Relaxed crystal structures

BaMo2O6 (R3m), relaxed in r2SCAN:
{"group": "R3m", "cell": {"a": 7.243, "c": 18.276}, "sites": [["Ba", "3a", 0, 0, 0], ["Ba", "3a", 0, 0, 0.2442], ["Mo", "3a", 0, 0, 0.5707], ["Mo", "9b", 0.1648, 0.8352, 0.4027], ["O", "9b", 0.1218, 0.8782, 0.4974], ["O", "9b", 0.1302, 0.8698, 0.7456], ["O", "9b", 0.2052, 0.7948, 0.288], ["O", "9b", 0.2063, 0.7937, 0.0311]]}

BaMo2O6 (Cmcm), relaxed in r2SCAN:
{"group": "Cmcm", "cell": {"a": 5.841, "b": 11.162, "c": 7.701}, "sites": [["Ba", "4c", 0, 0.0831, 0.25], ["Mo", "8f", 0, 0.3604, 0.0021], ["O", "4c", 0, 0.3573, 0.25], ["O", "4c", 0, 0.6372, 0.25], ["O", "8d", 0.25, 0.25, 0], ["O", "8e", 0.2834, 0, 0]]}

CaMo2O6 (Pnma), no spin, relaxed in r2SCAN:
{"group": "Pnma", "cell": {"a": 11.044, "b": 7.451, "c": 5.361}, "sites": [["Ca", "4c", 0.0401, 0.25, 0.5494], ["Mo", "8d", 0.1376, 0.9993, 0.0561], ["O", "8d", 0.9798, 0.0382, 0.2336], ["O", "8d", 0.2263, 0.0467, 0.349], ["O", "4c", 0.1404, 0.25, 0.9644], ["O", "4c", 0.8741, 0.25, 0.8579]]}

BaMo2O6 (P-1), relaxed in r2SCAN:
{"group": "P-1", "cell": {"a": 5.598, "b": 7.44, "c": 27.712, "alpha": 93.6, "beta": 90.67, "gamma": 68.5}, "sites": [["Ba", "2i", 0.1375, 0.7068, 0.1942], ["Ba", "2i", 0.4238, 0.1342, 0.2469], ["Ba", "2i", 0.2805, 0.4277, 0.3827], ["Ba", "2i", 0.5678, 0.8568, 0.4305], ["Mo", "2i", 0.157, 0.7528, 0.0647], ["Mo", "2i", 0.589, 0.7811, 0.0646], ["Mo", "2i", 0.0919, 0.2661, 0.0567], ["Mo", "2i", 0.6523, 0.2639, 0.0605], ["Mo", "2i", 0.8737, 0.2895, 0.1612], ["Mo", "2i", 0.6983, 0.5686, 0.2893], ["Mo", "2i", 0.9965, -0.0061, 0.3378], ["Mo", "2i", 0.8557, 0.2876, 0.4769], ["O", "2i", 0.3729, 0.7799, 0.1197], ["O", "2i", 0.8728, 0.7777, 0.1099], ["O", "2i", 0.3723, 0.7557, 0.0082], ["O", "2i", 0.8824, 0.7529, 0.013], ["O", "2i", 0.7575, 0.4929, 0.0597], ["O", "2i", 0.9901, 0.0389, 0.0602], ["O", "2i", 0.2748, 0.4667, 0.0596], ["O", "2i", 0.4689, 0.063, 0.0588], ["O", "2i", 0.169, 0.2458, 0.1292], ["O", "2i", 0.5688, 0.3214, 0.1335], ["O", "2i", 0.8443, 0.5004, 0.1965], ["O", "2i", 0.933, 0.0987, 0.2002], ["O", "2i", 0.7165, 0.7814, 0.2665], ["O", "2i", 0.5765, 0.6233, 0.3492], ["O", "2i", 0.4834, 0.4771, 0.2573], ["O", "2i", 1.0136, 0.394, 0.2942], ["O", "2i", 0.9809, 0.798, 0.3689], ["O", "2i", 0.1653, 0.9127, 0.2825], ["O", "2i", 0.1761, 0.1019, 0.3742], ["O", "2i", 0.6788, 0.1576, 0.3276], ["O", "2i", 0.8812, 0.4871, 0.4488], ["O", "2i", 0.6992, 0.3557, 0.5341], ["O", "2i", 0.6715, 0.1888, 0.4389], ["O", "2i", 0.1701, 0.1178, 0.4852]]}

BaMo2O6 (P4/m), relaxed in r2SCAN:
{"group": "P4/m", "cell": {"a": 12.391, "c": 3.878}, "sites": [["Ba", "1a", 0, 0, 0], ["Ba", "4j", 0.1784, 0.666, 0], ["Mo", "2f", 0, 0.5, 0.5], ["Mo", "4k", 0.0781, 0.2122, 0.5], ["Mo", "4k", 0.4294, 0.7044, 0.5], ["O", "2e", 0, 0.5, 0], ["O", "4j", 0.0796, 0.2088, 0], ["O", "4j", 0.4267, 0.7076, 0], ["O", "4k", 0.2854, 0.7826, 0.5], ["O", "4k", 0.3456, 0.0019, 0.5], ["O", "4k", 0.1541, 0.5054, 0.5], ["O", "4k", 0.1456, 0.0676, 0.5], ["O", "4k", 0.3575, 0.5693, 0.5]]}

BaMo2O6 (P212121), relaxed in r2SCAN:
{"group": "P2_12_12_1", "cell": {"a": 10.016, "b": 8.654, "c": 5.787}, "sites": [["Ba", "4a", 0.0458, 0.252, 0.766], ["Mo", "4a", 0.133, 0.0417, 0.2846], ["Mo", "4a", 0.8693, 0.0431, 0.2006], ["O", "4a", 0.9726, 0.0016, 0.4776], ["O", "4a", 0.0273, 0.9668, 0.0273], ["O", "4a", 0.2157, 0.0208, 0.5968], ["O", "4a", 0.7843, 0.9822, 0.9005], ["O", "4a", 0.1474, 0.241, 0.261], ["O", "4a", 0.8569, 0.2411, 0.1547]]}

BaMo2O6 (P4/mmm), relaxed in r2SCAN:
{"group": "P4/mmm", "cell": {"a": 3.898, "c": 7.938}, "sites": [["Ba", "1a", 0, 0, 0], ["Mo", "2h", 0.5, 0.5, 0.267], ["O", "1c", 0.5, 0.5, 0], ["O", "1d", 0.5, 0.5, 0.5], ["O", "4i", 0, 0.5, 0.2553]]}

BaMo2O6 (P-1), relaxed in r2SCAN:
{"group": "P-1", "cell": {"a": 5.572, "b": 7.423, "c": 28.085, "alpha": 93.87, "beta": 90.4, "gamma": 68.53}, "sites": [["Ba", "2i", 0.1753, 0.7043, 0.1929], ["Ba", "2i", 0.4364, 0.1309, 0.2505], ["Ba", "2i", 0.2855, 0.4248, 0.384], ["Ba", "2i", 0.5715, 0.855, 0.4309], ["Mo", "2i", 0.6551, 0.7573, 0.0672], ["Mo", "2i", 0.0883, 0.7794, 0.0651], ["Mo", "2i", 0.5946, 0.2688, 0.054], ["Mo", "2i", 0.16, 0.2609, 0.0569], ["Mo", "2i", 0.8741, 0.2922, 0.165], ["Mo", "2i", 0.7072, 0.5662, 0.2914], ["Mo", "2i", 1.0059, 0.9884, 0.3386], ["Mo", "2i", 0.8566, 0.2873, 0.4773], ["O", "2i", 0.8689, 0.7846, 0.1207], ["O", "2i", 0.3647, 0.781, 0.1113], ["O", "2i", 0.8705, 0.753, 0.0099], ["O", "2i", 0.385, 0.7508, 0.0142], ["O", "2i", 0.2562, 0.4924, 0.0595], ["O", "2i", 0.4967, 0.0407, 0.0593], ["O", "2i", 0.7842, 0.4651, 0.0615], ["O", "2i", 0.9608, 0.068, 0.0598], ["O", "2i", 0.1567, 0.2442, 0.1301], ["O", "2i", 0.5888, 0.32, 0.1325], ["O", "2i", 0.8502, 0.5059, 0.1987], ["O", "2i", 0.9337, 0.1042, 0.2043], ["O", "2i", 0.7266, 0.7795, 0.2699], ["O", "2i", 0.5801, 0.6198, 0.3504], ["O", "2i", 0.496, 0.4735, 0.2584], ["O", "2i", 0.0236, 0.3914, 0.2962], ["O", "2i", 0.9866, 0.7943, 0.3696], ["O", "2i", 0.1745, 0.9071, 0.2836], ["O", "2i", 0.1875, 0.0959, 0.3743], ["O", "2i", 0.6884, 0.1559, 0.3293], ["O", "2i", 0.8839, 0.4861, 0.4494], ["O", "2i", 0.6975, 0.3563, 0.5337], ["O", "2i", 0.674, 0.1873, 0.4395], ["O", "2i", 0.1719, 0.117, 0.4852]]}

BaMo2O6 (P-1), relaxed in r2SCAN:
{"group": "P-1", "cell": {"a": 5.639, "b": 7.487, "c": 20.233, "alpha": 91.86, "beta": 89.78, "gamma": 67.6}, "sites": [["Ba", "2i", 0.2042, 0.549, 0.2318], ["Ba", "2i", 0.4927, 0.9911, 0.2611], ["Ba", "2i", 0.3492, 0.2821, 0.4643], ["Mo", "2i", 0.1337, 0.7774, 0.0826], ["Mo", "2i", 0.5994, 0.7419, 0.0842], ["Mo", "2i", 0.1383, 0.2587, 0.0881], ["Mo", "2i", 0.5969, 0.251, 0.092], ["Mo", "2i", 0.7714, 0.4233, 0.3469], ["Mo", "2i", 0.0611, 0.8636, 0.4031], ["O", "2i", 0.3571, 0.7783, 0.1601], ["O", "2i", 0.858, 0.7742, 0.1459], ["O", "2i", 0.3789, 0.7413, 0.0081], ["O", "2i", 0.8772, 0.7395, 0.0172], ["O", "2i", 0.7589, 0.4567, 0.0872], ["O", "2i", 0.978, 0.0562, 0.0776], ["O", "2i", 0.2653, 0.4763, 0.0898], ["O", "2i", 0.4708, 0.0364, 0.078], ["O", "2i", 0.1248, 0.2474, 0.1745], ["O", "2i", 0.6215, 0.2332, 0.1775], ["O", "2i", 0.7589, 0.6252, 0.3008], ["O", "2i", 0.6718, 0.4801, 0.4305], ["O", "2i", 0.5568, 0.3284, 0.3125], ["O", "2i", 0.0929, 0.2545, 0.3418], ["O", "2i", 0.0592, 0.6494, 0.4367], ["O", "2i", 0.1977, 0.8153, 0.3219], ["O", "2i", 0.2431, 0.9566, 0.455], ["O", "2i", 0.7385, 0.0203, 0.3957]]}

BaMo2O6 (C2/m), relaxed in r2SCAN:
{"group": "C2/m", "cell": {"a": 11.41, "b": 7.758, "c": 8.385, "beta": 89.53}, "sites": [["Ba", "2a", 0, 0, 0], ["Ba", "4i", 0.2469, 0, 0.3838], ["Mo", "4e", 0.25, 0.25, 0], ["Mo", "8j", -0.0011, 0.2551, 0.3139], ["O", "8j", 0.1249, 0.2496, 0.1642], ["O", "8j", 0.8729, 0.2481, 0.166], ["O", "8j", 0.1094, 0.2547, 0.4982], ["O", "4i", 0.248, 0, 0.0076], ["O", "4i", 0.0035, 0, 0.3191], ["O", "4i", 0.4946, 0, 0.314]]}

BaMo2O6 (Cmce), relaxed in r2SCAN:
{"group": "Cmce", "cell": {"a": 7.703, "b": 11.705, "c": 11.14}, "sites": [["Ba", "8f", 0, 0.1249, 0.3321], ["Mo", "16g", 0.2476, 0.3751, 0.3899], ["O", "8e", 0.25, 0.2669, 0.25], ["O", "8e", 0.25, 0.4833, 0.25], ["O", "8c", 0.25, 0.25, 0], ["O", "8d", 0.2465, 0, 0], ["O", "8f", 0, 0.3706, 0.3872], ["O", "8f", 0, 0.3801, 0.1064]]}

BaMo2O6 (P-1), relaxed in r2SCAN:
{"group": "P-1", "cell": {"a": 5.648, "b": 7.462, "c": 20.737, "alpha": 96.23, "beta": 97.73, "gamma": 67.86}, "sites": [["Ba", "2i", 0.0851, 0.0366, 0.2285], ["Ba", "2i", 0.3906, 0.4856, 0.2709], ["Ba", "2i", 0.3377, 0.7821, 0.4663], ["Mo", "2i", 0.1739, 0.7759, 0.0809], ["Mo", "2i", 0.6372, 0.7508, 0.0842], ["Mo", "2i", 0.1747, 0.2732, 0.086], ["Mo", "2i", 0.6306, 0.2663, 0.0894], ["Mo", "2i", 0.7074, 0.9211, 0.3468], ["Mo", "2i", 0.0192, 0.3572, 0.4057], ["O", "2i", 0.432, 0.7722, 0.1565], ["O", "2i", 0.9323, 0.7771, 0.1437], ["O", "2i", 0.374, 0.763, 0.0079], ["O", "2i", 0.8748, 0.7586, 0.0167], ["O", "2i", 0.7926, 0.469, 0.0783], ["O", "2i", 0.011, 0.0681, 0.0863], ["O", "2i", 0.2982, 0.4852, 0.0769], ["O", "2i", 0.5047, 0.0494, 0.0846], ["O", "2i", 0.1826, 0.3049, 0.1719], ["O", "2i", 0.6766, 0.3026, 0.1754], ["O", "2i", 0.6837, 0.124, 0.3056], ["O", "2i", 0.6209, 0.9802, 0.4276], ["O", "2i", 0.4958, 0.8172, 0.3037], ["O", "2i", 0.0307, 0.7572, 0.3456], ["O", "2i", 0.0225, 0.1508, 0.4412], ["O", "2i", 0.1336, 0.2941, 0.3278], ["O", "2i", 0.2235, 0.4567, 0.4568], ["O", "2i", 0.697, 0.52, 0.3947]]}

BaMo2O6 (Pnma), relaxed in r2SCAN:
{"group": "Pnma", "cell": {"a": 10.341, "b": 7.611, "c": 11.961}, "sites": [["Ba", "4c", 0.2268, 0.25, 0.1838], ["Ba", "4c", 0.2669, 0.25, 0.635], ["Mo", "8d", 0.0579, 0.5008, 0.4064], ["Mo", "8d", 0.0861, 0.0016, 0.8887], ["O", "4c", 0.0566, 0.25, 0.8734], ["O", "4c", 0.0873, 0.25, 0.4119], ["O", "4c", 0.386, 0.25, 0.4057], ["O", "4c", 0.463, 0.25, 0.8886], ["O", "8d", 0.0018, 0.5359, 0.7552], ["O", "8d", 0.1026, 0.0273, 0.0463], ["O", "8d", 0.1277, 0.5284, 0.5601], ["O", "8d", 0.243, 0.5269, 0.3407]]}

BaMo2O6 (P-1), no spin, relaxed in r2SCAN:
{"group": "P-1", "cell": {"a": 5.196, "b": 5.606, "c": 36.009, "alpha": 89.88, "beta": 91.12, "gamma": 90.69}, "sites": [["Ba", "2i", 0.1708, 0.4951, 0.1762], ["Ba", "2i", 0.2234, 0.9953, 0.2691], ["Ba", "2i", 0.7344, 0.0014, 0.3613], ["Ba", "2i", 0.7436, 0.5013, 0.4539], ["Mo", "2i", 0.0323, 0.8687, 0.0938], ["Mo", "2i", 0.4887, 0.3666, 0.0935], ["Mo", "2i", 0.9906, 0.6589, 0.0348], ["Mo", "2i", 0.5161, 0.1583, 0.0347], ["Mo", "2i", 0.6943, 0.045, 0.1764], ["Mo", "2i", 0.709, 0.4971, 0.2696], ["Mo", "2i", 0.2325, 0.4986, 0.3611], ["Mo", "2i", 0.245, 1.0009, 0.454], ["O", "2i", 0.2271, 0.1646, 0.1134], ["O", "2i", 0.2953, 0.662, 0.1123], ["O", "2i", 0.7971, 0.5861, 0.0814], ["O", "2i", 0.7212, 0.088, 0.0813], ["O", "2i", 0.2164, 0.9431, 0.0488], ["O", "2i", 0.2952, 0.4419, 0.0486], ["O", "2i", 0.8121, 0.3509, 0.0154], ["O", "2i", 0.692, 0.8512, 0.0156], ["O", "2i", 0.8551, 0.8367, 0.1482], ["O", "2i", 0.648, 0.3211, 0.152], ["O", "2i", 0.9054, 0.1268, 0.2127], ["O", "2i", 0.4131, 0.9243, 0.196], ["O", "2i", 0.9434, 0.6278, 0.241], ["O", "2i", 0.4441, 0.401, 0.2417], ["O", "2i", 0.8307, 0.2518, 0.2953], ["O", "2i", 0.6017, 0.7257, 0.299], ["O", "2i", 0.9901, 0.3851, 0.39], ["O", "2i", 0.4877, 0.6145, 0.3889], ["O", "2i", 0.108, 0.7329, 0.3334], ["O", "2i", 0.3378, 0.2576, 0.3338], ["O", "2i", 0.4914, 0.115, 0.4258], ["O", "2i", 0.9935, 0.8845, 0.4256], ["O", "2i", 0.3632, 0.7639, 0.4817], ["O", "2i", 0.1322, 0.2383, 0.4813]]}

BaMo2O6 (C2/c), relaxed in r2SCAN+rVV10:
{"group": "C2/c", "cell": {"a": 12.572, "b": 4.877, "c": 7.519, "beta": 93.21}, "sites": [["Ba", "4e", 0, 0.1217, 0.25], ["Mo", "8f", 0.2067, 0.4742, 0.5606], ["O", "8f", 0.0798, 0.3468, 0.5991], ["O", "8f", 0.1554, 0.1677, 0.9652], ["O", "8f", 0.2083, 0.3296, 0.3126]]}
